Relaxed structures: I4/mcm Pt3Ge(112) on F-43m YPtSb(110)

2 cells of Pt3Ge(112) on 3 of YPtSb(110), with [1-10] along [1-1-2]; the film is strained by +3.0% and +1.9% in the plane and −2.4% along its normal. The learned potential PET-MAD placed the film on the substrate, for up to three pairs of terminations. DFT then relaxed up to 6 Å on each side of the interface, with the rest of the substrate held and the rest of the film rigid, and the same atoms of each slab alone.

The interface (20 Ge, 90 Pt, 30 Sb and 30 Y atoms), relaxed in r2SCAN+rVV10:
170
Lattice="4.6425 6.5655 0 -9.285 6.5655 0 0 0 50.4" pbc="T T F"
Sb -6.965 6.561 7.46
Sb -2.322 6.561 7.46
Sb 2.32 6.561 7.46
Y -2.319 3.272 7.561
Y -6.962 9.838 7.561
Y -2.319 9.838 7.561
Pt -4.64 4.957 7.755
Pt 0.002 4.957 7.755
Pt -4.64 11.523 7.755
Y 0 0.022 9.884
Pt -2.324 1.679 9.864
Sb -0.001 3.266 9.89
Y -4.642 6.588 9.884
Y 0 6.588 9.884
Pt -6.966 8.244 9.864
Pt -2.324 8.244 9.864
Sb -4.643 9.832 9.89
Sb -0.001 9.832 9.89
Y -2.321 3.283 12.202
Y 2.321 3.283 12.202
Pt -4.643 4.924 12.202
Pt 0 4.924 12.202
Sb -6.964 6.566 12.202
Sb -2.321 6.566 12.202
Sb 2.321 6.565 12.202
Y -2.321 9.848 12.202
Pt -4.643 11.49 12.202
Y 0 0 14.523
Pt -2.321 1.641 14.523
Sb -4.643 3.283 14.523
Sb 0 3.283 14.523
Y -4.643 6.566 14.523
Y 0 6.566 14.523
Pt -6.964 8.207 14.523
Pt -2.321 8.207 14.523
Sb -4.643 9.848 14.523
Y -2.321 3.283 16.844
Y 2.321 3.283 16.844
Pt -4.643 4.924 16.844
Pt 0 4.924 16.844
Sb -6.964 6.566 16.844
Sb -2.321 6.566 16.844
Sb 2.321 6.565 16.844
Y -2.321 9.848 16.844
Pt -4.643 11.49 16.844
Y 0 0 19.166
Pt -2.321 1.641 19.166
Sb -4.643 3.283 19.166
Sb 0 3.283 19.166
Y -4.643 6.566 19.166
Y 0 6.566 19.166
Pt -6.964 8.207 19.166
Pt -2.321 8.207 19.166
Sb -4.643 9.848 19.166
Y -2.321 3.283 21.487
Y 2.321 3.283 21.487
Pt -4.643 4.924 21.487
Pt 0 4.924 21.487
Sb -6.964 6.566 21.487
Sb -2.321 6.566 21.487
Sb 2.321 6.565 21.487
Y -2.321 9.848 21.487
Pt -4.643 11.49 21.487
Y 0 0 23.808
Pt -2.321 1.641 23.808
Sb -4.643 3.283 23.808
Sb 0 3.283 23.808
Y -4.643 6.566 23.808
Y 0 6.566 23.808
Pt -6.964 8.207 23.808
Pt -2.321 8.207 23.808
Sb -4.643 9.848 23.808
Y -2.345 9.943 26.034
Y -2.349 3.295 26.107
Y 2.314 3.297 26.131
Pt -4.633 4.981 26.061
Sb 2.228 6.54 26.113
Sb -2.265 6.569 26.118
Pt -4.684 11.511 26.138
Pt -0.038 4.933 26.226
Sb -6.979 6.579 26.164
Pt -2.302 8.243 28.132
Pt 2.193 8.156 28.281
Sb 0.051 3.118 28.355
Pt -7.032 8.052 28.4
Sb -4.736 9.725 28.448
Sb -0.1 9.738 28.426
Y -4.446 6.383 28.565
Y 4.356 6.429 28.562
Y -0.077 6.321 29.022
Pt 2.489 4.107 29.918
Ge -6.999 6.005 30.054
Pt -2.723 10.075 30.211
Ge -2.286 2.627 30.415
Pt -2.466 7.396 30.616
Pt -0.153 3.812 30.884
Pt 2.17 6.749 30.963
Pt -0.105 8.927 31.039
Pt -3.053 4.815 31.074
Pt -7.498 8.226 31.143
Pt -4.502 11.969 31.108
Pt -5.049 6.735 31.285
Pt -0.384 6.275 32.028
Pt -4.931 9.386 32.038
Ge -0.328 1.046 32.206
Ge -5.351 4.411 32.228
Ge 2.274 4.327 32.394
Pt -2.251 2.608 32.945
Pt -7.185 6.076 33.026
Ge -2.421 7.614 32.973
Pt 0.105 4.019 33.693
Pt 1.833 6.46 33.746
Pt -2.731 9.921 33.719
Pt -2.442 5.272 33.797
Pt -0.198 8.476 33.783
Pt -7.131 8.732 33.785
Pt -5.004 11.689 33.822
Pt -4.678 7.258 33.885
Pt -0.362 1.254 34.645
Pt -4.972 4.544 34.666
Ge -4.938 9.467 34.936
Ge -0.313 6.13 34.952
Ge -2.415 2.699 35.385
Ge -7.047 5.975 35.423
Pt 2.273 4.309 35.608
Pt -2.37 7.592 35.608
Pt -0.316 3.512 36.492
Pt -2.832 4.888 36.492
Pt -4.958 6.795 36.492
Pt 2.16 7.009 36.493
Pt -7.474 8.171 36.492
Pt 0.033 8.918 36.49
Pt -2.483 10.292 36.493
Pt -4.609 12.201 36.49
Pt -0.435 6.215 37.376
Pt -5.078 9.498 37.376
Ge -0.363 1.241 37.67
Ge -5.005 4.524 37.67
Ge 2.159 4.394 38.04
Ge -2.484 7.677 38.04
Pt -2.399 2.691 38.436
Pt -7.042 5.974 38.436
Pt 0.016 4 39.21
Pt -2.544 5.383 39.16
Pt 1.812 6.544 39.212
Pt -4.626 7.283 39.21
Pt -0.343 8.493 39.16
Pt -7.186 8.665 39.16
Pt -2.831 9.826 39.212
Pt -4.985 11.776 39.16
Pt -0.386 1.268 40.086
Pt -5.028 4.551 40.086
Ge -0.452 6.234 40.169
Ge -5.095 9.517 40.169
Ge -2.422 2.707 40.904
Ge -7.064 5.989 40.904
Pt 2.235 4.34 41.038
Pt -2.407 7.623 41.038
Pt -0.294 3.513 41.927
Pt -2.798 4.938 41.899
Pt -4.937 6.796 41.927
Pt 2.17 7 41.929
Pt -7.44 8.22 41.899
Pt -0.007 8.884 41.898
Pt -2.472 10.283 41.929
Pt -4.649 12.167 41.898
Pt -0.33 6.151 42.455
Pt -4.972 9.434 42.455
Ge -0.382 1.267 42.943
Ge -5.024 4.55 42.943

The strained slab of I4/mcm Pt3Ge(112) alone (20 Ge and 60 Pt atoms), relaxed in r2SCAN+rVV10:
80
Lattice="4.6425 6.5655 0 -9.285 6.5655 0 0 0 25.92" pbc="T T F"
Ge -2.489 2.682 6.549
Ge -7.132 5.965 6.549
Pt 2.13 4.339 7.027
Pt -2.512 7.622 7.027
Pt -0.377 3.507 7.528
Pt -5.019 6.79 7.528
Pt 2.079 6.981 7.528
Pt -2.563 10.263 7.528
Pt -2.86 4.921 7.562
Pt -7.502 8.204 7.562
Pt -0.082 8.85 7.561
Pt -4.724 12.133 7.561
Pt -0.456 6.168 8.372
Pt -5.099 9.451 8.372
Ge -0.438 1.231 8.583
Ge -5.081 4.514 8.583
Ge 2.242 4.26 9.327
Ge -2.4 7.543 9.328
Pt -2.48 2.675 9.379
Pt -7.122 5.958 9.379
Pt -0.03 3.968 10.233
Pt 1.761 6.5 10.233
Pt -4.672 7.25 10.233
Pt -2.881 9.782 10.233
Pt -2.526 5.279 10.29
Pt -0.308 8.416 10.289
Pt -7.169 8.562 10.29
Pt -4.95 11.699 10.289
Pt -0.458 1.244 11.057
Pt -5.101 4.527 11.057
Ge -0.377 6.112 11.408
Ge -5.019 9.395 11.408
Ge -2.479 2.677 11.82
Ge -7.122 5.96 11.82
Pt 2.205 4.289 12.067
Pt -2.437 7.571 12.067
Pt -0.035 8.898 12.949
Pt -4.677 12.18 12.949
Pt -0.383 3.491 12.951
Pt -2.899 4.867 12.951
Pt -5.026 6.774 12.951
Pt 2.092 6.988 12.953
Pt -7.542 8.15 12.951
Pt -2.551 10.271 12.953
Pt -0.503 6.194 13.835
Pt -5.146 9.477 13.835
Ge -0.43 1.22 14.129
Ge -5.073 4.503 14.129
Ge 2.091 4.373 14.499
Ge -2.552 7.656 14.499
Pt -2.467 2.67 14.895
Pt -7.11 5.953 14.895
Pt -2.611 5.362 15.619
Pt -0.411 8.473 15.619
Pt -7.254 8.644 15.619
Pt -5.053 11.755 15.619
Pt -0.052 3.979 15.669
Pt 1.744 6.523 15.671
Pt -4.694 7.262 15.669
Pt -2.899 9.806 15.671
Pt -0.454 1.248 16.545
Pt -5.096 4.53 16.545
Ge -0.52 6.213 16.628
Ge -5.163 9.496 16.628
Ge -2.489 2.686 17.363
Ge -7.132 5.969 17.363
Pt 2.167 4.319 17.497
Pt -2.475 7.602 17.497
Pt -0.362 3.493 18.386
Pt -2.865 4.917 18.358
Pt -5.005 6.775 18.386
Pt 2.103 6.979 18.388
Pt -7.508 8.2 18.358
Pt -0.075 8.863 18.357
Pt -2.54 10.262 18.388
Pt -4.717 12.146 18.357
Pt -0.397 6.13 18.915
Pt -5.04 9.413 18.915
Ge -0.449 1.246 19.402
Ge -5.092 4.529 19.402

The interface (20 Ge, 90 Pt, 30 Sb and 30 Y atoms), relaxed in r2SCAN+rVV10:
170
Lattice="4.6425 6.5655 0 -9.285 6.5655 0 0 0 50.4" pbc="T T F"
Sb -6.965 6.561 7.353
Sb -2.322 6.561 7.353
Sb 2.32 6.561 7.353
Y -2.319 3.272 7.453
Y -6.962 9.838 7.453
Y -2.319 9.838 7.453
Pt -4.64 4.957 7.648
Pt 0.002 4.957 7.648
Pt -4.64 11.523 7.648
Y 0 0.022 9.777
Pt -2.324 1.679 9.757
Sb -0.001 3.266 9.783
Y -4.642 6.588 9.777
Y 0 6.588 9.777
Pt -6.966 8.244 9.757
Pt -2.324 8.244 9.757
Sb -4.643 9.832 9.783
Sb -0.001 9.832 9.783
Y -2.321 3.283 12.095
Y 2.321 3.283 12.095
Pt -4.643 4.924 12.095
Pt 0 4.924 12.095
Sb -6.964 6.566 12.095
Sb -2.321 6.566 12.095
Sb 2.321 6.565 12.095
Y -2.321 9.848 12.095
Pt -4.643 11.49 12.095
Y 0 0 14.416
Pt -2.321 1.641 14.416
Sb -4.643 3.283 14.416
Sb 0 3.283 14.416
Y -4.643 6.566 14.416
Y 0 6.566 14.416
Pt -6.964 8.207 14.416
Pt -2.321 8.207 14.416
Sb -4.643 9.848 14.416
Y -2.321 3.283 16.737
Y 2.321 3.283 16.737
Pt -4.643 4.924 16.737
Pt 0 4.924 16.737
Sb -6.964 6.566 16.737
Sb -2.321 6.566 16.737
Sb 2.321 6.565 16.737
Y -2.321 9.848 16.737
Pt -4.643 11.49 16.737
Y 0 0 19.058
Pt -2.321 1.641 19.058
Sb -4.643 3.283 19.058
Sb 0 3.283 19.058
Y -4.643 6.566 19.058
Y 0 6.566 19.058
Pt -6.964 8.207 19.058
Pt -2.321 8.207 19.058
Sb -4.643 9.848 19.058
Y -2.321 3.283 21.38
Y 2.321 3.283 21.38
Pt -4.643 4.924 21.38
Pt 0 4.924 21.38
Sb -6.964 6.566 21.38
Sb -2.321 6.566 21.38
Sb 2.321 6.565 21.38
Y -2.321 9.848 21.38
Pt -4.643 11.49 21.38
Y 0 0 23.701
Pt -2.321 1.641 23.701
Sb -4.643 3.283 23.701
Sb 0 3.283 23.701
Y -4.643 6.566 23.701
Y 0 6.566 23.701
Pt -6.964 8.207 23.701
Pt -2.321 8.207 23.701
Sb -4.643 9.848 23.701
Y -2.294 3.313 25.972
Pt -4.627 4.971 26.022
Pt 0.006 4.961 26.007
Sb -6.909 6.553 26.04
Sb 2.322 6.558 25.985
Y -6.945 9.869 25.997
Y -2.374 9.86 26.016
Pt -4.645 11.51 25.994
Sb -2.342 6.552 26.11
Sb -0.111 9.67 28.029
Pt 2.357 8.138 28.088
Pt -6.907 8.189 28.201
Sb 0.11 3.123 28.255
Sb -4.645 9.675 28.3
Pt -2.36 8.03 28.36
Y -4.54 13.046 28.422
Y 0.049 6.299 28.594
Y -4.745 6.409 28.81
Pt -2.113 10.62 29.493
Pt 2.412 6.371 30.191
Pt 0.74 8.655 30.231
Pt -1.27 2.518 30.416
Pt -4.747 11.202 30.452
Pt -7.125 6.449 30.581
Ge -2.103 7.041 30.73
Pt -3.745 8.771 30.992
Ge 2.135 4.237 31.142
Ge -4.953 4.283 31.121
Pt -2.533 4.758 31.349
Ge 0.539 1.47 31.521
Pt 0.051 6.437 31.719
Pt -6.374 8.613 32.083
Pt -4.576 6.486 32.194
Pt 0.08 3.758 32.511
Pt 2.448 7.5 32.592
Pt -2.377 10.72 32.562
Pt -4.471 12.537 32.739
Pt 0.232 9.171 32.782
Pt -2.191 7.792 33.243
Ge -4.487 9.583 33.422
Ge -2.196 3.345 33.6
Pt 2.631 4.433 33.575
Ge -6.77 6.527 33.624
Ge -0.306 6.392 34.131
Pt -0.25 1.592 34.347
Pt -4.972 4.76 34.347
Pt -4.437 7.577 35.044
Pt -2.431 5.481 35.108
Pt 0.173 4.215 35.217
Pt 1.918 6.758 35.163
Pt -6.977 8.751 35.162
Pt -2.827 10.055 35.222
Pt -0.248 8.648 35.301
Pt -4.839 12.018 35.326
Pt -2.258 2.864 36.071
Pt -6.901 6.147 36.071
Ge 2.311 4.555 36.366
Ge -2.331 7.838 36.366
Ge -0.21 1.403 36.735
Ge -4.852 4.685 36.735
Pt -0.273 6.375 37.025
Pt -4.915 9.658 37.025
Pt -0.159 3.675 37.911
Pt -2.675 5.049 37.908
Pt -4.802 6.958 37.911
Pt 2.316 7.172 37.91
Pt -7.318 8.332 37.908
Pt 0.189 9.079 37.909
Pt -2.327 10.455 37.91
Pt -4.453 12.362 37.909
Pt 2.367 4.413 38.777
Pt -2.275 7.696 38.777
Ge -2.264 2.87 39.04
Ge -6.907 6.153 39.04
Ge -0.355 6.036 39.51
Ge -4.997 9.319 39.51
Pt -0.292 1.417 39.733
Pt -4.934 4.7 39.733
Pt -0.218 8.539 40.438
Pt -4.861 11.822 40.438
Pt 1.858 6.497 40.459
Pt -2.785 9.779 40.459
Pt -2.418 5.441 40.707
Pt -7.06 8.724 40.707
Pt 0.272 4.016 41.232
Pt -4.37 7.298 41.232
Pt -2.359 2.835 41.429
Pt -7.001 6.118 41.429
Ge -0.26 1.679 42.194
Ge -4.903 4.961 42.194
Pt -0.441 6.54 42.245
Pt -5.083 9.822 42.245
Ge 2.364 4.832 42.338
Ge -2.278 8.115 42.338
Pt 2.121 7.2 43.038
Pt 0.031 9.231 42.972
Pt -2.521 10.482 43.038
Pt -4.611 12.514 42.972

The strained slab of I4/mcm Pt3Ge(112) alone (20 Ge and 60 Pt atoms), relaxed in r2SCAN+rVV10:
80
Lattice="4.6425 6.5655 0 -9.285 6.5655 0 0 0 26.88" pbc="T T F"
Pt 2.223 6.294 7.07
Pt 0.271 8.358 7.067
Pt -2.356 9.65 7.066
Pt -4.398 11.609 7.072
Ge -0.017 0.862 7.569
Ge -4.697 4.209 7.615
Pt -1.826 2.407 7.707
Pt -6.517 5.775 7.805
Pt -0.393 5.919 7.872
Ge 2.344 4.049 7.989
Ge -2.307 7.406 7.964
Pt -4.916 9.215 8.164
Pt -2.631 4.736 8.901
Pt -7.37 8.171 8.929
Pt -4.409 6.801 9.235
Pt 0.073 3.648 9.256
Pt 2.043 7.122 9.562
Pt 0.099 9.246 9.573
Pt -2.604 10.364 9.58
Pt -4.516 12.531 9.587
Pt 2.51 4.541 10.4
Ge -0.137 6.136 10.368
Ge -6.799 6.251 10.436
Pt -2.047 7.764 10.404
Ge -2.215 2.889 10.483
Ge -4.793 9.588 10.605
Pt -0.224 1.541 11.182
Pt -4.919 4.796 11.181
Pt -6.93 8.758 11.939
Pt 0.182 4.22 12.035
Pt -2.327 5.488 11.982
Pt -4.439 7.488 11.978
Pt 1.793 6.766 12.165
Pt -0.211 8.725 12.185
Pt -2.816 10.038 12.184
Pt -4.86 11.995 12.18
Pt -2.246 2.841 12.938
Pt -6.888 6.124 12.938
Ge 2.324 4.532 13.233
Ge -2.318 7.815 13.233
Ge -0.197 1.38 13.602
Ge -4.84 4.662 13.602
Pt -0.26 6.352 13.892
Pt -4.903 9.635 13.892
Pt -0.147 3.652 14.778
Pt -2.663 5.026 14.775
Pt -4.789 6.935 14.778
Pt 2.328 7.149 14.777
Pt -7.305 8.309 14.775
Pt 0.202 9.056 14.776
Pt -2.314 10.432 14.777
Pt -4.441 12.339 14.776
Pt 2.38 4.39 15.644
Pt -2.263 7.673 15.644
Ge -2.252 2.848 15.907
Ge -6.894 6.13 15.907
Ge -0.342 6.013 16.377
Ge -4.985 9.296 16.377
Pt -0.279 1.395 16.6
Pt -4.921 4.677 16.6
Pt 1.87 6.474 17.326
Pt -0.206 8.516 17.306
Pt -2.772 9.757 17.326
Pt -4.848 11.799 17.306
Pt -2.405 5.419 17.574
Pt -7.047 8.701 17.574
Pt 0.285 3.993 18.099
Pt -4.358 7.276 18.099
Pt -2.346 2.813 18.296
Pt -6.988 6.095 18.296
Ge -0.247 1.656 19.061
Ge -4.89 4.939 19.061
Pt -0.428 6.517 19.112
Pt -5.071 9.8 19.112
Ge 2.377 4.809 19.205
Ge -2.266 8.092 19.205
Pt 0.044 9.208 19.839
Pt -4.598 12.491 19.839
Pt 2.134 7.177 19.905
Pt -2.508 10.46 19.905

The interface (20 Ge, 90 Pt, 30 Sb and 30 Y atoms), relaxed in r2SCAN+rVV10:
170
Lattice="4.6425 6.5655 0 -9.285 6.5655 0 0 0 50.4" pbc="T T F"
Sb -6.965 6.561 7.534
Sb -2.322 6.561 7.534
Sb 2.32 6.561 7.534
Y -2.319 3.272 7.634
Y -6.962 9.838 7.634
Y -2.319 9.838 7.634
Pt -4.64 4.957 7.829
Pt 0.002 4.957 7.829
Pt -4.64 11.523 7.829
Pt -2.324 1.679 9.938
Pt -6.966 8.244 9.938
Pt -2.324 8.244 9.938
Y 0 0.022 9.958
Sb -0.001 3.266 9.964
Y -4.642 6.588 9.958
Y 0 6.588 9.958
Sb -4.643 9.832 9.964
Sb -0.001 9.832 9.964
Y -2.321 3.283 12.276
Y 2.321 3.283 12.276
Pt -4.643 4.924 12.276
Pt 0 4.924 12.276
Sb -6.964 6.566 12.276
Sb -2.321 6.566 12.276
Sb 2.321 6.565 12.276
Y -2.321 9.848 12.276
Pt -4.643 11.49 12.276
Y 0 0 14.597
Pt -2.321 1.641 14.597
Sb -4.643 3.283 14.597
Sb 0 3.283 14.597
Y -4.643 6.566 14.597
Y 0 6.566 14.597
Pt -6.964 8.207 14.597
Pt -2.321 8.207 14.597
Sb -4.643 9.848 14.597
Y -2.321 3.283 16.918
Y 2.321 3.283 16.918
Pt -4.643 4.924 16.918
Pt 0 4.924 16.918
Sb -6.964 6.566 16.918
Sb -2.321 6.566 16.918
Sb 2.321 6.565 16.918
Y -2.321 9.848 16.918
Pt -4.643 11.49 16.918
Y 0 0 19.24
Pt -2.321 1.641 19.24
Sb -4.643 3.283 19.24
Sb 0 3.283 19.24
Y -4.643 6.566 19.24
Y 0 6.566 19.24
Pt -6.964 8.207 19.24
Pt -2.321 8.207 19.24
Sb -4.643 9.848 19.24
Y -2.321 3.283 21.561
Y 2.321 3.283 21.561
Pt -4.643 4.924 21.561
Pt 0 4.924 21.561
Sb -6.964 6.566 21.561
Sb -2.321 6.566 21.561
Sb 2.321 6.565 21.561
Y -2.321 9.848 21.561
Pt -4.643 11.49 21.561
Y 0 0 23.882
Pt -2.321 1.641 23.882
Sb -4.643 3.283 23.882
Sb 0 3.283 23.882
Y -4.643 6.566 23.882
Y 0 6.566 23.882
Pt -6.964 8.207 23.882
Pt -2.321 8.207 23.882
Sb -4.643 9.848 23.882
Y -2.33 9.936 26.068
Y -2.304 3.281 26.189
Pt -4.616 4.945 26.174
Sb -2.281 6.522 26.15
Y -6.927 9.87 26.205
Pt -4.65 11.563 26.232
Pt 0.015 4.944 26.258
Sb -6.978 6.6 26.272
Sb 2.291 6.568 26.296
Pt -2.278 8.158 28.205
Sb -0.048 9.664 28.244
Sb 0.028 3.1 28.346
Sb -4.527 9.75 28.372
Pt 2.267 8.138 28.537
Pt -6.919 8.215 28.542
Y -4.616 6.539 28.579
Y -4.698 12.898 28.827
Y -0.064 6.324 28.999
Ge 2.536 4.194 29.835
Ge -5.571 4.542 30.429
Ge -2.551 7.781 30.559
Pt -3.378 3.102 30.657
Ge -1.262 2.005 30.773
Pt -7.262 6.22 30.784
Pt 0.259 3.956 30.941
Pt 2.082 6.407 31.165
Pt -2.112 5.434 31.259
Pt -6.903 8.821 31.399
Pt -4.562 6.735 31.541
Pt -4.986 11.337 31.506
Pt -0.364 7.729 31.712
Pt -2.572 9.928 31.722
Pt 0.001 0.869 32.431
Ge -4.815 9.057 32.618
Pt -4.683 4.246 32.713
Ge -0.18 5.569 32.799
Ge -2.715 2.787 33.132
Ge -7.274 6.08 33.245
Pt 2.025 4.449 33.251
Pt -2.644 7.709 33.384
Pt -0.446 3.129 34.132
Pt -2.482 5.1 34.231
Pt 2.384 7.164 34.166
Pt -7.223 8.406 34.229
Pt -5.071 6.482 34.294
Pt -0.13 8.508 34.331
Pt -2.284 10.461 34.338
Pt -4.812 11.834 34.27
Pt -4.665 9.166 35.084
Pt 0.043 5.859 35.191
Ge -0.079 0.996 35.414
Ge -4.721 4.279 35.414
Ge 2.053 4.424 35.783
Ge -2.589 7.706 35.783
Pt -2.656 2.825 36.073
Pt -7.298 6.108 36.073
Pt -0.073 3.619 36.959
Pt -2.206 5.533 36.956
Pt 2.098 6.685 36.958
Pt -4.715 6.901 36.959
Pt -0.409 8.054 36.957
Pt -6.849 8.816 36.956
Pt -2.545 9.968 36.958
Pt -5.051 11.337 36.957
Pt 0.044 0.907 37.841
Pt -4.599 4.19 37.841
Ge 0.002 5.861 38.141
Ge -4.641 9.144 38.141
Ge -2.554 2.757 38.502
Ge -7.196 6.04 38.502
Pt 2.011 4.452 38.955
Pt -2.631 7.734 38.955
Pt -0.394 3.151 39.639
Pt -2.474 5.057 39.61
Pt -5.036 6.434 39.639
Pt 2.432 7.153 39.639
Pt -7.117 8.34 39.61
Pt -0.055 8.476 39.61
Pt -2.21 10.436 39.639
Pt -4.698 11.759 39.61
Ge 0.046 0.914 40.576
Ge -4.597 4.197 40.576
Pt 0.003 5.873 40.606
Pt -4.64 9.155 40.606
Pt -2.636 2.815 41.455
Ge 2.002 4.461 41.496
Pt -7.278 6.098 41.455
Ge -2.64 7.744 41.496
Pt -0.126 3.553 42.288
Pt -2.191 5.454 42.266
Pt -4.769 6.836 42.288
Pt 2.144 6.77 42.293
Pt -0.331 8.081 42.27
Pt -6.834 8.737 42.266
Pt -2.498 10.053 42.293
Pt -4.974 11.364 42.27
Pt 0.013 0.941 42.863
Pt -4.63 4.223 42.863

The strained slab of I4/mcm Pt3Ge(112) alone (20 Ge and 60 Pt atoms), relaxed in r2SCAN+rVV10:
80
Lattice="4.6425 6.5655 0 -9.285 6.5655 0 0 0 25.92" pbc="T T F"
Ge -0.828 1.552 6.626
Ge -5.47 4.835 6.626
Ge 2.032 4.454 6.914
Ge -2.61 7.736 6.914
Pt -2.736 2.901 7.325
Pt -7.379 6.184 7.325
Pt -0.066 3.597 7.933
Pt 2.141 6.718 7.932
Pt -4.708 6.88 7.933
Pt -2.502 10 7.932
Pt -2.239 5.513 7.986
Pt -0.39 8.127 7.986
Pt -6.881 8.795 7.986
Pt -5.032 11.41 7.986
Pt -0.009 0.973 8.942
Pt -4.651 4.255 8.943
Ge -0.061 5.933 9.008
Ge -4.703 9.216 9.009
Ge -2.65 2.842 9.691
Pt 1.985 4.486 9.737
Ge -7.292 6.125 9.691
Pt -2.657 7.769 9.737
Pt -0.422 3.204 10.672
Pt -2.56 5.143 10.721
Pt -5.064 6.487 10.672
Pt 2.391 7.185 10.67
Pt -7.202 8.425 10.721
Pt -0.147 8.553 10.721
Pt -2.251 10.467 10.67
Pt -4.79 11.836 10.721
Pt 0.009 5.884 11.49
Pt -4.634 9.167 11.49
Ge -0.078 1.019 11.835
Ge -4.72 4.301 11.835
Ge 2.054 4.447 12.205
Ge -2.588 7.729 12.205
Pt -2.655 2.848 12.495
Pt -7.297 6.131 12.495
Pt -0.071 3.642 13.381
Pt -2.205 5.556 13.377
Pt 2.099 6.708 13.38
Pt -4.714 6.924 13.381
Pt -0.408 8.077 13.379
Pt -6.848 8.839 13.377
Pt -2.543 9.991 13.38
Pt -5.05 11.36 13.379
Pt 0.045 0.93 14.263
Pt -4.597 4.213 14.263
Ge 0.003 5.884 14.562
Ge -4.64 9.167 14.562
Ge -2.553 2.78 14.924
Ge -7.195 6.063 14.924
Pt 2.013 4.474 15.377
Pt -2.63 7.757 15.377
Pt -2.473 5.08 16.031
Pt -7.116 8.363 16.031
Pt -0.054 8.499 16.032
Pt -4.697 11.782 16.032
Pt -0.392 3.175 16.061
Pt -5.035 6.457 16.061
Pt 2.434 7.176 16.061
Pt -2.209 10.459 16.061
Ge 0.047 0.937 16.998
Ge -4.596 4.22 16.998
Pt 0.004 5.896 17.027
Pt -4.638 9.178 17.027
Pt -2.635 2.838 17.877
Ge 2.003 4.484 17.918
Pt -7.277 6.121 17.877
Ge -2.639 7.767 17.918
Pt -0.125 3.576 18.71
Pt -2.19 5.477 18.687
Pt 2.146 6.793 18.714
Pt -4.767 6.859 18.71
Pt -0.33 8.104 18.691
Pt -6.832 8.76 18.687
Pt -2.497 10.075 18.714
Pt -4.973 11.387 18.691
Pt 0.014 0.964 19.285
Pt -4.629 4.246 19.285
